Relaxed crystal structures

Na3CoH6 (P21/c), relaxed in PBE:
{"group": "P2_1/n", "cell": {"a": 5.231, "b": 5.214, "c": 7.389, "beta": 89.96}, "sites": [["Co", "2a", 0, 0, 0], ["Na", "2d", 0, 0, 0.5], ["Na", "4e", 0.9997, 0.4959, 0.2493], ["H", "4e", 0.0312, 0.0014, 0.2079], ["H", "4e", 0.2757, 0.3086, 0.5161], ["H", "4e", 0.1898, 0.2259, 0.9847]]}

Na3NiH5 (P4/nmm), relaxed in PBE:
{"group": "P4/nmm", "origin": 2, "cell": {"a": 5.261, "c": 7.355}, "sites": [["Ni", "2c", 0.25, 0.25, 0.2443], ["Na", "2a", 0.75, 0.25, 0], ["Na", "2b", 0.75, 0.25, 0.5], ["Na", "2c", 0.25, 0.25, 0.7673], ["H", "2c", 0.25, 0.25, 0.4707], ["H", "8j", 0.4532, 0.4532, 0.2108]]}

Na2BeH4 (Fddd), relaxed in PBE:
{"group": "Fddd", "origin": 2, "cell": {"a": 5.709, "b": 11.913, "c": 9.358}, "sites": [["Be", "8a", 0.125, 0.125, 0.125], ["Na", "16g", 0.125, 0.125, 0.4384], ["H", "32h", 0.9757, 0.0577, 0.2176]]}

Na2CoH5 (P4/mmm), relaxed in PBE:
{"group": "P4/mmm", "cell": {"a": 5.145, "c": 3.192}, "sites": [["Na", "2e", 0, 0.5, 0.5], ["Co", "1a", 0, 0, 0], ["H", "1b", 0, 0, 0.5], ["H", "4j", 0.2133, 0.2133, 0]]}

NaCoH3 (Pm-3m), relaxed in PBE:
{"group": "Pm-3m", "cell": {"a": 3.367}, "sites": [["Co", "1a", 0, 0, 0], ["Na", "1b", 0.5, 0.5, 0.5], ["H", "3d", 0.5, 0, 0]]}

Na5Ni3H12 (Im-3m), relaxed in PBE:
{"group": "Im-3m", "cell": {"a": 7.09}, "sites": [["Na", "2a", 0, 0, 0], ["Na", "8c", 0.25, 0.25, 0.25], ["Ni", "6b", 0, 0.5, 0.5], ["H", "12d", 0.25, 0, 0.5], ["H", "12e", 0.2861, 0, 0]]}

Na5Co3H12 (Im-3m), relaxed in PBE:
{"group": "Im-3m", "cell": {"a": 7.024}, "sites": [["Na", "2a", 0, 0, 0], ["Na", "8c", 0.25, 0.25, 0.25], ["Co", "6b", 0, 0.5, 0.5], ["H", "12d", 0.25, 0, 0.5], ["H", "12e", 0.2832, 0, 0]]}

Na5Co2H13 (Amm2), relaxed in PBE:
{"group": "Amm2", "cell": {"a": 7.474, "b": 7.387, "c": 7.163}, "sites": [["Co", "2a", 0, 0, 0.0082], ["Co", "2b", 0.5, 0, 0.5], ["Na", "2a", 0, 0, 0.5021], ["Na", "8f", 0.2466, 0.265, 0.264], ["H", "4c", 0.2081, 0, 0.0123], ["H", "4d", 0, 0.2093, 0.0105], ["H", "2a", 0, 0, 0.2202], ["H", "2a", 0, 0, 0.7927], ["H", "4c", 0.2949, 0, 0.5082], ["H", "2b", 0.5, 0, 0.7084], ["H", "4e", 0.5, 0.205, 0.5248], ["H", "4e", 0.5, 0.0649, 0.2969]]}
